Trigonal CsRbMgCrH6 from first principles

CsRbMgCrH6 was modelled from Cs2MgCrH6 (P-3m1; itself a constructed crystal) by replacing 50% of the Cs by Rb in an ordered pattern.

Structure relaxed by HSE06 in our DFT code. Also run on that structure: LDA+SOC (VASP). Relaxed separately: r2SCAN (our DFT code).

Computing times, on virtual CPUs of a shared AMD EPYC server
Method | k-points | One run
HSE06 (our DFT code) | 5×5×5 | 50 s on 4 CPUs
r2SCAN (our DFT code) | 5×5×5 | 46 s on 1 CPU
LDA+SOC (VASP) | 5×5×5 | not given
LAK (VASP) | 5×5×5 | not given
SCAN+rVV10 (VASP) | 5×5×5 | not given
r2SCANh (VASP) | 3×3×3 | not given
PBEsol+DMFT (w2dynamics) | 6×6×6 | not given
One run is the wall time to compute the 10-atom cell from scratch, at fixed geometry with those k-points, plus any analysis of its bands, orbitals and charges, which differs between methods. Semilocal runs correct the energies, forces and stresses of r2SCANh (VASP) for a coarse k-mesh, and a single run's time leaves them out. DMFT's k-points and times are for primitive cells, which can have fewer atoms, and one run covers its bands and all the iterations of its loop.

Bulk CsRbMgCrH6 was computed with parallel spins. At its relaxed geometry under PBEsol, the lower of two antiparallel starts ends within 15 meV per magnetic atom, so the true order is left open.

The crystal is trigonal (P3m1). Its primitive cell in extended XYZ format, in Å:
10
Lattice="6.2444 0 0 -3.1222 5.4078 0 0 0 5.0249" pbc="T T T"
H -1.899 4.702 3.573
H 5.022 0.706 1.387
H 0 1.412 3.573
H 3.122 3.996 1.387
H 1.899 4.702 3.573
H 1.223 0.706 1.387
Mg 0 0 4.998
Cr 0 0 2.482
Rb 0 3.605 1.527
Cs 3.122 1.803 3.751

Property | HSE06 | r2SCAN | LDA+SOC
Band gap (eV) | 2.00 | 0.58 | 0.05
Formation energy (eV/atom) | −0.233 | −0.259 | n/a
Spin moment per atom (μB) | 0.20 | 0.20 | 0.20
Volume per atom (Å³) | 16.97 | 16.85 | n/a
Bulk modulus (GPa) | 20 | 20 | n/a
Harmonic-mean electron mass (m_e) | n/a | 1.505 | n/a

LDA in the program GPAW disagrees on the volume per atom, giving 15.40 Å³. Local-orbital LDA in the program SIESTA disagrees on the volume per atom, giving 15.46 Å³. Dynamical mean-field theory (PBEsol+DMFT in w2dynamics; U = 4.5 eV and J = 0.7 eV on Cr d) describes the paramagnet at 600 K. Such results depend on U and J, and a gap is typically 0.6 eV off. The paramagnet is an insulator, whose states are 88% Cr d just below the gap and 70% just above. It has a gap of about 0.6 eV and unscreened d moments of up to 2.2 μB.

At 0 K, PBEsol in our DFT code finds no imaginary vibration at the zone centre.